Relaxed crystal structures

Mg2SnSiAs4 (I-4), relaxed in r2SCAN:
{"group": "I-4", "cell": {"a": 5.994, "c": 11.327}, "sites": [["Mg", "2a", 0, 0, 0], ["Mg", "2c", 0, 0.5, 0.25], ["Sn", "2b", 0, 0, 0.5], ["Si", "2d", 0, 0.5, 0.75], ["As", "8g", 0.2296, 0.268, 0.8664]]}

Mg2SnGeAs4 (I-4), relaxed in r2SCAN:
{"group": "I-4", "cell": {"a": 6.02, "c": 11.523}, "sites": [["Mg", "2a", 0, 0, 0], ["Mg", "2c", 0, 0.5, 0.25], ["Sn", "2b", 0, 0, 0.5], ["Ge", "2d", 0, 0.5, 0.75], ["As", "8g", 0.2357, 0.2623, 0.8694]]}

Mg2PbSiP4 (I-4), relaxed in r2SCAN:
{"group": "I-4", "cell": {"a": 5.819, "c": 11.103}, "sites": [["Mg", "2a", 0, 0, 0], ["Mg", "2c", 0, 0.5, 0.25], ["Pb", "2b", 0, 0, 0.5], ["Si", "2d", 0, 0.5, 0.75], ["P", "8g", 0.2212, 0.2657, 0.8626]]}

Mg2PbGeP4 (I-4), relaxed in r2SCAN:
{"group": "I-4", "cell": {"a": 5.851, "c": 11.29}, "sites": [["Mg", "2a", 0, 0, 0], ["Mg", "2c", 0, 0.5, 0.25], ["Pb", "2b", 0, 0, 0.5], ["Ge", "2d", 0, 0.5, 0.75], ["P", "8g", 0.2275, 0.2599, 0.8657]]}
